Relaxed structures from a DFT study of the CsCl-type RuAl(110) / 3.2 N atoms per nm² / CsCl-type RuAl(110) junction

They can include metastable forms and reference structures, such as a clean host or a free molecule. Learned potentials proposed many of the starting structures, and made any amorphous part.

The stack (Al50N2Ru50), relaxed in r2SCAN under constraints:
102
Lattice="7.3069 0 0 2.4356 8.6113 0 0 0 33" pbc="T T F"
Ru 3.653 0 6.5
Al 6.089 0.861 6.5
Ru 1.218 1.722 6.5
Al 3.653 2.583 6.5
Ru 6.089 3.445 6.5
Al 1.218 4.306 6.5
Ru 3.653 5.167 6.5
Al 6.089 6.028 6.5
Ru 8.525 6.889 6.5
Al 3.653 7.75 6.5
Ru 0 0 8.609
Al 2.436 0.861 8.609
Ru 4.871 1.722 8.609
Al 7.307 2.583 8.609
Ru 2.436 3.445 8.609
Al 4.871 4.306 8.609
Ru 7.307 5.167 8.609
Al 2.436 6.028 8.609
Ru 4.871 6.889 8.609
Al 7.307 7.75 8.609
Ru 3.656 0.009 10.736
Al 6.084 0.866 10.695
Ru 1.225 1.732 10.735
Al 3.655 2.592 10.692
Ru 6.105 3.43 10.688
Al 1.221 4.307 10.712
Ru 3.641 5.175 10.685
Al 6.11 6.035 10.695
Ru 8.525 6.891 10.708
Al 3.649 7.761 10.71
Al 4.992 4.444 12.632
Ru 7.244 0.008 12.816
Al 7.298 2.575 12.842
Al 2.444 6.049 12.797
Ru 4.871 6.884 12.809
Al 2.399 0.84 12.864
Ru 4.842 1.703 12.852
Ru 2.423 3.431 12.863
Ru 7.354 5.146 12.861
Al 7.291 7.719 12.855
N 4.216 3.384 13.921
Al 3.713 7.843 14.76
Al 6.029 0.78 14.999
Ru 1.108 1.675 15.002
Ru 6.002 3.369 15.008
Al 8.424 4.212 15.041
Ru 3.595 5.086 15.001
Al 6.072 5.962 14.956
Ru 8.496 6.804 14.994
Ru 6.079 8.497 15.003
Al 3.475 2.33 15.235
N 2.975 6.791 16.079
Al 2.356 0.727 17.141
Ru 7.148 5.032 17.134
Ru 4.768 6.745 17.132
Ru 9.657 8.473 17.145
Ru 4.817 1.56 17.178
Al 7.207 2.459 17.153
Ru 2.322 3.297 17.184
Al 4.75 4.129 17.209
Al 7.202 7.603 17.162
Al 2.201 5.737 17.377
Al 5.975 0.698 19.294
Ru 1.097 1.551 19.261
Al 3.54 2.411 19.277
Ru 5.97 3.285 19.295
Al 8.383 4.139 19.297
Ru 3.549 4.997 19.324
Al 5.967 5.866 19.278
Ru 8.388 6.748 19.319
Al 3.533 7.58 19.301
Ru 5.964 8.439 19.263
Al 2.321 0.708 21.387
Ru 4.758 1.567 21.398
Al 7.2 2.425 21.392
Ru 2.323 3.287 21.397
Al 4.765 4.143 21.414
Ru 7.19 5.016 21.403
Al 2.317 5.872 21.408
Ru 4.754 6.732 21.402
Al 7.177 7.606 21.407
Ru 9.626 8.455 21.404
Al 5.971 0.704 23.497
Ru 1.1 1.565 23.497
Al 3.536 2.426 23.497
Ru 5.971 3.287 23.497
Al 8.407 4.148 23.497
Ru 3.536 5.009 23.497
Al 5.971 5.871 23.497
Ru 8.407 6.732 23.497
Al 3.536 7.593 23.497
Ru 5.971 8.454 23.497
Al 2.318 0.704 25.606
Ru 4.754 1.565 25.606
Al 7.189 2.426 25.606
Ru 2.318 3.287 25.606
Al 4.754 4.148 25.606
Ru 7.189 5.009 25.606
Al 2.318 5.871 25.606
Ru 4.754 6.732 25.606
Al 7.189 7.593 25.606
Ru 9.625 8.454 25.606

The stack (Al50N2Ru50), relaxed in r2SCAN under constraints:
102
Lattice="7.3069 0 0 2.4356 8.6113 0 0 0 33" pbc="T T F"
Ru 3.653 0 6.5
Al 6.089 0.861 6.5
Ru 1.218 1.722 6.5
Al 3.653 2.583 6.5
Ru 6.089 3.445 6.5
Al 1.218 4.306 6.5
Ru 3.653 5.167 6.5
Al 6.089 6.028 6.5
Ru 8.525 6.889 6.5
Al 3.653 7.75 6.5
Ru 0 0 8.609
Al 2.436 0.861 8.609
Ru 4.871 1.722 8.609
Al 7.307 2.583 8.609
Ru 2.436 3.445 8.609
Al 4.871 4.306 8.609
Ru 7.307 5.167 8.609
Al 2.436 6.028 8.609
Ru 4.871 6.889 8.609
Al 7.307 7.75 8.609
Al 6.074 0.867 10.693
Ru 1.209 1.725 10.71
Al 3.642 2.583 10.72
Ru 6.086 3.442 10.714
Al 1.221 4.3 10.715
Ru 3.659 5.16 10.705
Al 6.104 6.014 10.696
Ru 8.526 6.888 10.7
Al 3.652 7.75 10.697
Ru 6.085 8.606 10.703
Ru 7.286 0.015 12.78
Al 2.438 0.888 12.802
Ru 4.87 1.723 12.822
Al 4.883 4.297 12.838
Ru 7.323 5.172 12.834
Al 2.454 6.034 12.79
Ru 4.89 6.871 12.777
Al 7.315 7.748 12.812
Al 7.296 2.598 12.85
Ru 2.439 3.462 12.859
Al 3.761 7.893 14.713
Al 6.096 0.885 14.923
Al 6.094 6.01 14.904
Ru 8.536 6.853 14.939
Ru 6.108 8.591 14.912
Ru 1.199 1.723 14.953
Al 3.634 2.551 14.975
Ru 6.046 3.444 14.994
Al 8.476 4.265 14.981
Ru 3.636 5.138 14.971
N 3.022 6.826 16.012
Al 7.347 7.844 16.892
Al 2.426 0.822 17.052
Ru 4.846 1.66 17.1
Al 7.253 2.501 17.108
Ru 2.355 3.34 17.108
Ru 7.206 5.096 17.115
Ru 4.819 6.807 17.103
Ru 2.429 8.518 17.095
Al 4.774 4.178 17.164
Al 2.288 5.768 17.323
N 6.611 6.787 18.201
Al 6.029 0.731 19.229
Ru 1.152 1.552 19.223
Al 3.565 2.444 19.231
Ru 5.996 8.473 19.247
Ru 5.998 3.27 19.267
Al 8.407 4.111 19.281
Ru 3.522 5.015 19.306
Ru 8.404 6.757 19.277
Al 3.537 7.598 19.303
Al 5.868 5.712 19.488
Al 2.317 0.704 21.389
Ru 4.761 1.542 21.357
Al 7.212 2.404 21.379
Ru 2.329 3.279 21.389
Al 4.764 4.115 21.417
Ru 7.219 4.989 21.422
Al 2.322 5.866 21.406
Ru 4.748 6.74 21.425
Al 7.183 7.582 21.426
Ru 9.621 8.441 21.379
Al 5.982 0.696 23.495
Ru 1.111 1.557 23.495
Al 3.546 2.418 23.495
Ru 5.982 3.279 23.495
Al 8.418 4.14 23.495
Ru 3.546 5.001 23.495
Al 5.982 5.863 23.495
Ru 8.418 6.724 23.495
Al 3.546 7.585 23.495
Ru 5.982 8.446 23.495
Al 2.329 0.696 25.605
Ru 4.764 1.557 25.605
Al 7.2 2.418 25.605
Ru 2.329 3.279 25.605
Al 4.764 4.14 25.605
Ru 7.2 5.001 25.605
Al 2.329 5.863 25.605
Ru 4.764 6.724 25.605
Al 7.2 7.585 25.605
Ru 9.636 8.446 25.605

The stack (Al50N2Ru50), relaxed in r2SCAN under constraints:
102
Lattice="7.3069 0 0 2.4356 8.6113 0 0 0 33" pbc="T T F"
Ru 3.653 0 6.5
Al 6.089 0.861 6.5
Ru 1.218 1.722 6.5
Al 3.653 2.583 6.5
Ru 6.089 3.445 6.5
Al 1.218 4.306 6.5
Ru 3.653 5.167 6.5
Al 6.089 6.028 6.5
Ru 8.525 6.889 6.5
Al 3.653 7.75 6.5
Ru 0 0 8.609
Al 2.436 0.861 8.609
Ru 4.871 1.722 8.609
Al 7.307 2.583 8.609
Ru 2.436 3.445 8.609
Al 4.871 4.306 8.609
Ru 7.307 5.167 8.609
Al 2.436 6.028 8.609
Ru 4.871 6.889 8.609
Al 7.307 7.75 8.609
Ru 3.658 0.006 10.713
Al 6.099 0.862 10.71
Ru 1.221 1.72 10.708
Al 3.654 2.589 10.683
Ru 6.09 3.452 10.705
Al 1.219 4.311 10.709
Ru 3.656 5.167 10.709
Al 6.082 6.043 10.708
Ru 8.525 6.892 10.709
Al 3.666 7.747 10.705
Al 2.431 0.846 12.845
Ru 4.852 1.736 12.79
Al 7.291 2.559 12.799
Ru 2.448 3.417 12.803
Al 4.862 4.303 12.834
Ru 7.279 5.17 12.807
Al 2.43 6.003 12.811
Al 7.288 7.737 12.828
Ru 2.448 8.58 12.817
Ru 4.858 6.879 12.85
Al 5.994 0.75 14.747
Al 8.461 4.214 14.738
Al 3.654 2.586 14.934
Ru 3.657 0.034 14.984
Ru 1.233 1.746 14.985
Ru 6.088 3.493 14.985
Ru 3.707 5.194 14.986
Al 6.112 6.073 14.973
Ru 8.564 6.902 14.975
Al 3.698 7.778 14.981
N 6.726 1.805 16.057
N 1.916 5.233 16.064
Ru 0.078 0.136 17.145
Al 2.53 0.964 17.147
Ru 4.935 1.843 17.134
Ru 2.554 3.544 17.135
Ru 7.408 5.291 17.135
Ru 4.984 7.004 17.136
Al 7.379 7.87 17.139
Al 4.987 4.451 17.186
Al 7.487 2.823 17.382
Al 2.647 6.288 17.373
Ru 3.783 0.158 19.27
Al 6.212 1.034 19.309
Ru 1.362 1.867 19.314
Al 3.78 2.734 19.286
Ru 6.194 3.62 19.317
Al 1.35 4.478 19.322
Ru 3.79 5.301 19.33
Al 6.211 6.192 19.275
Ru 8.63 7.068 19.303
Al 3.789 7.912 19.293
Ru 0.116 0.145 21.411
Al 2.56 0.994 21.413
Ru 4.985 1.87 21.411
Al 7.422 2.726 21.412
Ru 2.551 3.585 21.415
Al 4.987 4.448 21.437
Ru 7.42 5.318 21.412
Al 2.543 6.175 21.41
Ru 4.983 7.031 21.407
Al 7.411 7.902 21.415
Ru 3.77 0.148 23.511
Al 6.206 1.009 23.511
Ru 1.334 1.87 23.511
Al 3.77 2.731 23.511
Ru 6.206 3.592 23.511
Al 1.334 4.454 23.511
Ru 3.77 5.315 23.511
Al 6.206 6.176 23.511
Ru 8.641 7.037 23.511
Al 3.77 7.898 23.511
Ru 0.116 0.148 25.62
Al 2.552 1.009 25.62
Ru 4.988 1.87 25.62
Al 7.423 2.731 25.62
Ru 2.552 3.592 25.62
Al 4.988 4.454 25.62
Ru 7.423 5.315 25.62
Al 2.552 6.176 25.62
Ru 4.988 7.037 25.62
Al 7.423 7.898 25.62

The stack (Al50N2Ru50), relaxed in r2SCAN under constraints:
102
Lattice="7.3069 0 0 2.4356 8.6113 0 0 0 33" pbc="T T F"
Ru 3.653 0 6.5
Al 6.089 0.861 6.5
Ru 1.218 1.722 6.5
Al 3.653 2.583 6.5
Ru 6.089 3.445 6.5
Al 1.218 4.306 6.5
Ru 3.653 5.167 6.5
Al 6.089 6.028 6.5
Ru 8.525 6.889 6.5
Al 3.653 7.75 6.5
Ru 0 0 8.609
Al 2.436 0.861 8.609
Ru 4.871 1.722 8.609
Al 7.307 2.583 8.609
Ru 2.436 3.445 8.609
Al 4.871 4.306 8.609
Ru 7.307 5.167 8.609
Al 2.436 6.028 8.609
Ru 4.871 6.889 8.609
Al 7.307 7.75 8.609
Ru 3.66 0.003 10.729
Al 6.088 0.876 10.681
Ru 1.234 1.71 10.687
Al 3.653 2.586 10.71
Ru 6.074 3.456 10.69
Al 1.23 4.321 10.709
Ru 3.655 5.163 10.708
Al 6.099 6.026 10.706
Ru 8.526 6.903 10.732
Al 3.653 7.75 10.705
Al 7.429 2.738 12.63
Al 2.43 0.846 12.833
Ru 4.845 1.703 12.847
Al 4.885 4.316 12.821
Al 2.424 6.006 12.826
Ru 4.848 6.862 12.805
Ru 9.698 8.6 12.826
Ru 2.485 3.426 12.87
Ru 7.303 5.181 12.858
Al 7.265 7.717 12.87
N 6.632 1.702 13.907
Al 3.706 7.783 14.777
Ru 1.13 1.647 14.999
Al 3.562 2.476 15.036
Ru 5.996 3.374 15.006
Al 8.46 4.217 14.996
Ru 3.614 5.059 14.996
Al 6.048 5.956 14.96
Ru 8.48 6.785 15.004
Ru 6.023 8.52 15.001
Al 5.904 0.648 15.216
N 2.979 6.733 16.091
Al 2.35 0.719 17.134
Ru 2.31 3.258 17.135
Ru 7.133 5.011 17.122
Ru 4.766 6.733 17.148
Ru 4.767 1.576 17.185
Al 7.188 2.432 17.178
Al 4.73 4.121 17.184
Al 7.182 7.589 17.172
Ru 9.659 8.448 17.167
Al 2.188 5.702 17.378
Al 5.956 0.683 19.281
Ru 1.086 1.527 19.266
Al 3.514 2.403 19.279
Ru 5.955 3.27 19.293
Al 8.377 4.111 19.28
Ru 3.537 4.974 19.318
Al 5.957 5.845 19.278
Ru 8.375 6.724 19.319
Al 3.522 7.554 19.312
Ru 5.949 8.427 19.269
Al 2.307 0.687 21.393
Ru 4.744 1.547 21.394
Al 7.184 2.405 21.391
Ru 2.306 3.269 21.397
Al 4.752 4.123 21.413
Ru 7.18 4.994 21.399
Al 2.305 5.853 21.405
Ru 4.742 6.71 21.403
Al 7.164 7.585 21.406
Ru 9.611 8.437 21.402
Al 5.958 0.683 23.496
Ru 1.087 1.544 23.496
Al 3.522 2.406 23.496
Ru 5.958 3.267 23.496
Al 8.394 4.128 23.496
Ru 3.522 4.989 23.496
Al 5.958 5.85 23.496
Ru 8.394 6.711 23.496
Al 3.522 7.572 23.496
Ru 5.958 8.433 23.496
Al 2.305 0.683 25.605
Ru 4.74 1.544 25.605
Al 7.176 2.406 25.605
Ru 2.305 3.267 25.605
Al 4.74 4.128 25.605
Ru 7.176 4.989 25.605
Al 2.305 5.85 25.605
Ru 4.74 6.711 25.605
Al 7.176 7.572 25.605
Ru 9.612 8.433 25.605

The stack (Al50N2Ru50), relaxed in r2SCAN under constraints:
102
Lattice="7.3069 0 0 2.4356 8.6113 0 0 0 33" pbc="T T F"
Ru 3.653 0 6.5
Al 6.089 0.861 6.5
Ru 1.218 1.722 6.5
Al 3.653 2.583 6.5
Ru 6.089 3.445 6.5
Al 1.218 4.306 6.5
Ru 3.653 5.167 6.5
Al 6.089 6.028 6.5
Ru 8.525 6.889 6.5
Al 3.653 7.75 6.5
Ru 0 0 8.609
Al 2.436 0.861 8.609
Ru 4.871 1.722 8.609
Al 7.307 2.583 8.609
Ru 2.436 3.445 8.609
Al 4.871 4.306 8.609
Ru 7.307 5.167 8.609
Al 2.436 6.028 8.609
Ru 4.871 6.889 8.609
Al 7.307 7.75 8.609
Ru 3.655 0.018 10.748
Al 6.094 0.857 10.712
Ru 1.23 1.729 10.739
Al 3.663 2.592 10.687
Ru 6.105 3.425 10.684
Al 1.229 4.298 10.69
Ru 3.637 5.177 10.686
Al 6.098 6.046 10.692
Ru 8.52 6.885 10.71
Al 3.639 7.765 10.707
Al 4.987 4.45 12.618
Al 7.304 2.56 12.827
Ru 7.362 5.123 12.806
Al 2.442 6.05 12.814
Ru 4.847 6.905 12.812
Al 2.378 0.831 12.893
Ru 4.844 1.713 12.873
Ru 2.44 3.43 12.867
Al 7.301 7.73 12.855
Ru 9.693 8.606 12.853
N 4.214 3.372 13.914
Al 6.184 6.104 14.75
Al 6.005 0.73 15.034
Ru 1.074 1.664 15.008
Ru 6.04 3.34 15.007
Al 8.462 4.225 14.999
Ru 3.578 5.11 14.994
Ru 8.544 6.786 14.995
Al 3.612 7.72 14.96
Ru 6.026 8.53 15.002
Al 3.435 2.346 15.246
N 5.405 5.078 16.085
Ru 7.18 5.023 17.129
Ru 4.779 6.741 17.12
Al 7.244 7.623 17.11
Ru 9.669 8.461 17.14
Al 2.317 0.728 17.152
Ru 4.775 1.553 17.181
Al 7.182 2.406 17.192
Ru 2.263 3.335 17.186
Al 2.317 5.894 17.176
Al 4.636 4.007 17.39
Ru 5.964 8.43 19.245
Al 5.981 0.682 19.279
Ru 1.095 1.567 19.291
Al 3.517 2.404 19.299
Ru 5.983 3.271 19.324
Al 8.388 4.152 19.303
Ru 3.511 5.028 19.324
Al 5.955 5.856 19.305
Ru 8.387 6.72 19.257
Al 3.524 7.595 19.273
Al 2.324 0.701 21.385
Ru 4.753 1.562 21.396
Al 7.197 2.417 21.414
Ru 2.316 3.291 21.404
Al 4.746 4.147 21.407
Ru 7.179 5.01 21.406
Al 2.296 5.883 21.406
Ru 4.745 6.733 21.4
Al 7.183 7.595 21.386
Ru 9.624 8.452 21.396
Al 5.965 0.702 23.496
Ru 1.094 1.563 23.496
Al 3.53 2.424 23.496
Ru 5.965 3.285 23.496
Al 8.401 4.147 23.496
Ru 3.53 5.008 23.496
Al 5.965 5.869 23.496
Ru 8.401 6.73 23.496
Al 3.53 7.591 23.496
Ru 5.965 8.452 23.496
Al 2.312 0.702 25.605
Ru 4.747 1.563 25.605
Al 7.183 2.424 25.605
Ru 2.312 3.285 25.605
Al 4.747 4.147 25.605
Ru 7.183 5.008 25.605
Al 2.312 5.869 25.605
Ru 4.747 6.73 25.605
Al 7.183 7.591 25.605
Ru 9.619 8.452 25.605

The stack (Al50N2Ru50), relaxed in r2SCAN under constraints:
102
Lattice="7.3069 0 0 2.4356 8.6113 0 0 0 33" pbc="T T F"
Ru 3.653 0 6.5
Al 6.089 0.861 6.5
Ru 1.218 1.722 6.5
Al 3.653 2.583 6.5
Ru 6.089 3.445 6.5
Al 1.218 4.306 6.5
Ru 3.653 5.167 6.5
Al 6.089 6.028 6.5
Ru 8.525 6.889 6.5
Al 3.653 7.75 6.5
Ru 0 0 8.609
Al 2.436 0.861 8.609
Ru 4.871 1.722 8.609
Al 7.307 2.583 8.609
Ru 2.436 3.445 8.609
Al 4.871 4.306 8.609
Ru 7.307 5.167 8.609
Al 2.436 6.028 8.609
Ru 4.871 6.889 8.609
Al 7.307 7.75 8.609
Ru 3.657 0.019 10.747
Al 6.104 0.854 10.703
Ru 1.233 1.73 10.73
Al 3.665 2.602 10.673
Ru 6.112 3.427 10.674
Al 8.524 4.316 10.7
Ru 3.635 5.188 10.68
Al 6.106 6.06 10.705
Ru 8.528 6.89 10.72
Al 3.656 7.762 10.73
Al 5.013 4.487 12.576
Ru 4.847 1.672 12.82
Al 7.286 2.56 12.826
Ru 2.403 3.423 12.819
Al 2.446 6.044 12.834
Al 2.368 0.814 12.876
Ru 7.356 5.129 12.861
Ru 4.853 6.898 12.876
Al 7.295 7.696 12.876
Ru 9.693 8.606 12.856
N 4.233 3.399 13.779
Al 6.024 0.738 15.002
Ru 1.077 1.694 15.007
Al 3.405 2.276 15.004
Ru 6.009 3.389 15.005
Al 8.447 4.252 15.004
Ru 3.647 5.088 15.005
Al 6.105 5.984 15
Ru 8.542 6.809 15.006
Al 3.614 7.706 15.001
Ru 6.054 8.512 15.006
N 4.235 3.404 16.227
Al 2.368 0.812 17.138
Ru 7.35 5.127 17.141
Ru 4.853 6.892 17.124
Al 7.296 7.696 17.138
Ru 9.694 8.604 17.145
Ru 4.845 1.675 17.182
Al 7.284 2.56 17.188
Ru 2.405 3.424 17.184
Al 2.443 6.041 17.179
Al 5.007 4.479 17.445
Ru 3.657 0.021 19.257
Al 6.105 0.854 19.292
Ru 1.233 1.733 19.276
Al 3.665 2.604 19.331
Ru 6.116 3.427 19.347
Al 8.526 4.316 19.299
Ru 3.633 5.193 19.34
Al 6.109 6.062 19.293
Ru 8.531 6.889 19.286
Al 3.655 7.766 19.259
Al 2.437 0.857 21.398
Ru 4.875 1.717 21.412
Al 7.324 2.566 21.422
Ru 2.435 3.446 21.414
Al 4.869 4.305 21.42
Ru 7.301 5.163 21.409
Al 2.418 6.035 21.425
Ru 4.866 6.891 21.401
Al 7.298 7.75 21.393
Ru 2.437 8.606 21.401
Ru 3.654 0 23.505
Al 6.089 0.861 23.505
Ru 1.218 1.722 23.505
Al 3.654 2.583 23.505
Ru 6.089 3.445 23.505
Al 1.218 4.306 23.505
Ru 3.654 5.167 23.505
Al 6.089 6.028 23.505
Ru 8.525 6.889 23.505
Al 3.654 7.75 23.505
Ru 0 0 25.614
Al 2.436 0.861 25.614
Ru 4.872 1.722 25.614
Al 7.307 2.583 25.614
Ru 2.436 3.445 25.614
Al 4.872 4.306 25.614
Ru 7.307 5.167 25.614
Al 2.436 6.028 25.614
Ru 4.872 6.889 25.614
Al 7.307 7.75 25.614

The stack (Al49N2Ru49), relaxed in r2SCAN under constraints:
100
Lattice="7.3069 0 0 2.4356 8.6113 0 0 0 33" pbc="T T F"
Ru 3.653 0 6.5
Al 6.089 0.861 6.5
Ru 1.218 1.722 6.5
Al 3.653 2.583 6.5
Ru 6.089 3.445 6.5
Al 1.218 4.306 6.5
Ru 3.653 5.167 6.5
Al 6.089 6.028 6.5
Ru 8.525 6.889 6.5
Al 3.653 7.75 6.5
Ru 0 0 8.609
Al 2.436 0.861 8.609
Ru 4.871 1.722 8.609
Al 7.307 2.583 8.609
Ru 2.436 3.445 8.609
Al 4.871 4.306 8.609
Ru 7.307 5.167 8.609
Al 2.436 6.028 8.609
Ru 4.871 6.889 8.609
Al 7.307 7.75 8.609
Al 6.081 0.869 10.708
Ru 1.203 1.704 10.733
Al 3.649 2.581 10.726
Ru 6.083 3.441 10.703
Al 1.221 4.287 10.697
Ru 3.674 5.165 10.698
Al 6.092 6.031 10.672
Ru 8.519 6.918 10.71
Al 3.652 7.746 10.682
Ru 6.085 8.599 10.721
Al 2.293 5.887 12.661
Al 2.494 0.914 12.782
Al 7.313 2.594 12.834
Al 4.842 4.278 12.814
Ru 7.231 5.182 12.801
Al 7.326 7.769 12.837
Ru 4.921 1.697 12.85
Ru 2.428 3.444 12.879
Ru 4.88 6.924 12.861
Ru 2.516 8.504 12.978
N 3.264 7.028 13.94
Al 3.723 2.678 14.947
Ru 6.13 3.551 14.938
Al 8.536 4.377 14.924
Ru 3.638 5.418 14.906
Al 6.213 6.111 14.941
Ru 3.62 0.084 14.967
Al 6.077 0.979 14.955
Ru 1.247 1.681 14.957
N 1.788 0.009 15.918
Ru 0.154 0.138 17.038
Ru 2.515 3.626 16.996
Ru 7.359 5.328 17.04
Ru 4.871 7.05 16.963
Ru 5 1.821 17.061
Al 7.386 2.76 17.062
Al 4.948 4.423 17.066
Al 2.467 6.145 17.116
Al 7.386 7.882 17.071
Al 2.645 1.163 17.265
Ru 3.741 0.122 19.215
Al 6.158 1.014 19.194
Ru 1.273 1.878 19.194
Al 3.739 2.75 19.177
Ru 6.171 3.591 19.182
Al 1.305 4.458 19.16
Ru 3.749 5.322 19.16
Al 6.167 6.173 19.16
Ru 8.602 7.058 19.157
Al 3.739 7.888 19.208
Ru 0.081 0.146 21.296
Al 2.508 1.013 21.293
Ru 4.943 1.865 21.289
Al 7.374 2.734 21.296
Ru 2.504 3.591 21.28
Al 4.942 4.448 21.285
Ru 7.383 5.313 21.283
Al 2.514 6.171 21.277
Ru 4.955 7.033 21.291
Al 7.398 7.888 21.302
Ru 3.731 0.147 23.386
Al 6.167 1.008 23.386
Ru 1.295 1.869 23.386
Al 3.731 2.73 23.386
Ru 6.167 3.591 23.386
Al 1.295 4.453 23.386
Ru 3.731 5.314 23.386
Al 6.167 6.175 23.386
Ru 8.602 7.036 23.386
Al 3.731 7.897 23.386
Ru 0.077 0.147 25.495
Al 2.513 1.008 25.495
Ru 4.949 1.869 25.495
Al 7.384 2.73 25.495
Ru 2.513 3.591 25.495
Al 4.949 4.453 25.495
Ru 7.384 5.314 25.495
Al 2.513 6.175 25.495
Ru 4.949 7.036 25.495
Al 7.384 7.897 25.495

The stack (Al49N2Ru49), relaxed in r2SCAN under constraints:
100
Lattice="7.3069 0 0 2.4356 8.6113 0 0 0 33" pbc="T T F"
Ru 3.653 0 6.5
Al 6.089 0.861 6.5
Ru 1.218 1.722 6.5
Al 3.653 2.583 6.5
Ru 6.089 3.445 6.5
Al 1.218 4.306 6.5
Ru 3.653 5.167 6.5
Al 6.089 6.028 6.5
Ru 8.525 6.889 6.5
Al 3.653 7.75 6.5
Ru 0 0 8.609
Al 2.436 0.861 8.609
Ru 4.871 1.722 8.609
Al 7.307 2.583 8.609
Ru 2.436 3.445 8.609
Al 4.871 4.306 8.609
Ru 7.307 5.167 8.609
Al 2.436 6.028 8.609
Ru 4.871 6.889 8.609
Al 7.307 7.75 8.609
Al 6.093 0.859 10.71
Ru 1.217 1.72 10.707
Al 3.651 2.585 10.704
Ru 6.091 3.447 10.705
Al 1.22 4.305 10.711
Ru 3.652 5.167 10.704
Al 6.09 6.025 10.702
Ru 8.523 6.889 10.703
Al 3.645 7.751 10.715
Ru 6.086 8.606 10.705
Al 2.423 0.857 12.81
Ru 4.868 1.72 12.804
Al 7.314 2.575 12.807
Ru 2.455 3.46 12.818
Al 4.871 4.306 12.822
Ru 7.316 5.186 12.821
Al 2.437 6.025 12.816
Ru 4.863 6.868 12.811
Al 7.3 7.75 12.818
Ru 9.715 8.591 12.85
Al 6.071 0.884 14.915
Al 3.658 2.568 14.895
Ru 6.104 3.448 14.913
Al 8.502 4.26 14.864
Al 6.084 6.028 14.891
Al 3.691 7.788 14.863
Ru 6.088 8.604 14.918
Ru 1.215 1.717 14.955
Ru 3.607 5.205 15.031
Ru 8.582 6.882 15.118
Al 2.4 0.852 17.029
Ru 4.84 1.739 17.023
Al 7.305 2.532 17.029
Ru 2.428 3.516 17.025
Al 5.101 4.17 17.031
N 3.468 5.225 17.028
Ru 7.398 5.175 17.026
N 8.622 6.727 17.025
Ru 4.771 6.834 17.023
Al 7.071 7.898 17.031
Ru 8.59 6.892 18.937
Ru 3.607 5.208 19.028
Al 6.072 0.889 19.13
Ru 1.219 1.722 19.105
Ru 6.109 3.451 19.147
Ru 6.09 8.608 19.142
Al 3.662 2.572 19.15
Al 8.505 4.265 19.182
Al 6.084 6.031 19.155
Al 3.698 7.79 19.185
Ru 4.869 1.719 21.24
Ru 2.452 3.457 21.232
Al 4.871 4.306 21.238
Ru 7.317 5.185 21.229
Al 2.439 6.025 21.244
Ru 4.863 6.869 21.238
Al 7.299 7.75 21.245
Ru 9.715 8.59 21.2
Al 2.423 0.855 21.254
Al 7.311 2.574 21.257
Ru 3.655 0.002 23.336
Al 6.09 0.863 23.336
Ru 1.219 1.724 23.336
Al 3.655 2.585 23.336
Ru 6.09 3.446 23.336
Al 1.219 4.307 23.336
Ru 3.655 5.168 23.336
Al 6.09 6.029 23.336
Ru 8.526 6.891 23.336
Al 3.655 7.752 23.336
Ru 0.001 0.002 25.445
Al 2.437 0.863 25.445
Ru 4.873 1.724 25.445
Al 7.308 2.585 25.445
Ru 2.437 3.446 25.445
Al 4.873 4.307 25.445
Ru 7.308 5.168 25.445
Al 2.437 6.029 25.445
Ru 4.873 6.891 25.445
Al 7.308 7.752 25.445

The stack (Al50N2Ru50), relaxed in r2SCAN under constraints:
102
Lattice="7.3069 0 0 2.4356 8.6113 0 0 0 33" pbc="T T F"
Ru 3.653 0 6.5
Al 6.089 0.861 6.5
Ru 1.218 1.722 6.5
Al 3.653 2.583 6.5
Ru 6.089 3.445 6.5
Al 1.218 4.306 6.5
Ru 3.653 5.167 6.5
Al 6.089 6.028 6.5
Ru 8.525 6.889 6.5
Al 3.653 7.75 6.5
Ru 0 0 8.609
Al 2.436 0.861 8.609
Ru 4.871 1.722 8.609
Al 7.307 2.583 8.609
Ru 2.436 3.445 8.609
Al 4.871 4.306 8.609
Ru 7.307 5.167 8.609
Al 2.436 6.028 8.609
Ru 4.871 6.889 8.609
Al 7.307 7.75 8.609
Al 6.094 0.855 10.703
Ru 1.219 1.718 10.711
Al 3.649 2.582 10.699
Ru 6.087 3.443 10.707
Al 8.523 4.302 10.705
Ru 3.65 5.167 10.705
Al 6.081 6.028 10.708
Ru 8.519 6.885 10.707
Al 3.654 7.746 10.71
Ru 6.092 8.608 10.71
Al 2.434 0.856 12.809
Ru 4.865 1.721 12.81
Al 7.299 2.582 12.792
Ru 2.442 3.451 12.819
Al 4.875 4.309 12.797
Ru 7.314 5.182 12.818
Al 2.451 6.032 12.809
Ru 4.883 6.898 12.83
Al 7.305 7.759 12.818
Ru 2.437 8.61 12.825
Al 1.275 4.386 14.833
Al 6.09 0.868 14.868
Al 3.657 2.602 14.856
Al 6.132 6.076 14.874
Al 3.683 7.777 14.895
Ru 1.186 1.683 14.966
Ru 6.031 3.396 14.982
Ru 3.714 5.235 15.027
Ru 8.572 6.943 15.023
Ru 3.672 0.008 15.063
N 2.052 3.033 16.168
N 7.064 4.657 16.16
Ru 2.702 1.367 17.234
Ru 5.295 4.757 17.243
Ru 2.822 6.53 17.172
Ru 7.617 8.245 17.173
Al 0.286 0.437 17.324
Al 5.163 2.162 17.328
Ru 7.616 3.023 17.31
Al 5.215 7.369 17.344
Al 2.891 4.065 17.481
Al 7.77 5.791 17.486
Al 3.997 0.5 19.431
Ru 6.431 1.353 19.392
Ru 4.013 3.074 19.418
Al 4.03 5.677 19.449
Ru 6.447 6.534 19.427
Al 8.892 7.405 19.444
Ru 4.009 8.248 19.39
Al 1.567 2.22 19.493
Al 6.449 3.942 19.498
Ru 1.578 4.807 19.45
Al 0.343 0.487 21.531
Ru 2.787 1.347 21.549
Al 5.227 2.205 21.54
Al 2.797 3.926 21.55
Ru 2.783 6.512 21.544
Al 5.209 7.386 21.538
Ru 7.651 8.239 21.542
Ru 7.659 3.073 21.562
Ru 5.218 4.798 21.555
Al 7.651 5.663 21.554
Al 4.003 0.491 23.644
Ru 6.439 1.352 23.644
Al 1.568 2.213 23.644
Ru 4.003 3.074 23.644
Al 6.439 3.936 23.644
Ru 1.568 4.797 23.644
Al 4.003 5.658 23.644
Ru 6.439 6.519 23.644
Al 8.875 7.38 23.644
Ru 4.004 8.241 23.644
Al 0.35 0.491 25.754
Ru 2.786 1.352 25.754
Al 5.221 2.213 25.754
Ru 7.657 3.074 25.754
Al 2.786 3.936 25.754
Ru 5.221 4.797 25.754
Al 7.657 5.658 25.754
Ru 2.786 6.519 25.754
Al 5.221 7.38 25.754
Ru 7.657 8.241 25.754
